Relaxed crystal structures

Ge5V6O25 (R-3), relaxed in r2SCAN:
{"group": "R-3", "cell": {"a": 8.597, "c": 26.336}, "sites": [["Ge", "3a", 0, 0, 0], ["Ge", "6c", 0, 0, 0.1798], ["Ge", "6c", 0, 0, 0.4346], ["V", "18f", 0.2879, 0.2686, 0.0924], ["O", "3b", 0, 0, 0.5], ["O", "18f", 0.1256, 0.2031, 0.1372], ["O", "18f", 0.2024, 0.1407, 0.0401], ["O", "18f", 0.3638, 0.495, 0.0776], ["O", "18f", 0.4622, 0.2481, 0.1137]]}

Pb3Ge2O10 (C2/m), relaxed in r2SCAN:
{"group": "C2/m", "cell": {"a": 4.951, "b": 15.373, "c": 4.728, "beta": 89.59}, "sites": [["Pb", "2a", 0, 0, 0], ["Pb", "4h", 0, 0.3842, 0.5], ["Ge", "4g", 0, 0.2025, 0], ["O", "4i", 0.3403, 0, 0.28], ["O", "8j", 0.8526, 0.1131, 0.2252], ["O", "8j", 0.3144, 0.2127, 0.2195]]}

Pb2GeO6 (Pbcn), relaxed in r2SCAN:
{"group": "Pbcn", "cell": {"a": 4.776, "b": 18.747, "c": 4.948}, "sites": [["Pb", "4c", 0, 0.1067, 0.25], ["Pb", "4c", 0, 0.2923, 0.25], ["Ge", "4c", 0, 0.4594, 0.25], ["O", "8d", 0.2187, 0.4706, 0.5639], ["O", "8d", 0.2216, 0.3868, 0.1007], ["O", "8d", 0.28, 0.2987, 0.587]]}

Pb2GeO6 (Pbcn), relaxed in SCAN:
{"group": "Pbcn", "cell": {"a": 4.773, "b": 18.78, "c": 4.955}, "sites": [["Pb", "4c", 0, 0.1068, 0.25], ["Pb", "4c", 0, 0.2923, 0.25], ["Ge", "4c", 0, 0.4594, 0.25], ["O", "8d", 0.219, 0.4707, 0.5638], ["O", "8d", 0.2223, 0.3868, 0.1013], ["O", "8d", 0.2793, 0.2986, 0.5877]]}

Pb2GeO6 (P321), relaxed in r2SCAN:
{"group": "P321", "cell": {"a": 8.867, "c": 4.841}, "sites": [["Pb", "3e", 0.3722, 0, 0], ["Pb", "3f", 0.7091, 0, 0.5], ["Ge", "1a", 0, 0, 0], ["Ge", "2d", "1/3", "2/3", 0.5085], ["O", "6g", 0.1209, 0.9189, 0.782], ["O", "6g", 0.4611, 0.868, 0.7325], ["O", "6g", 0.2395, 0.7762, 0.286]]}
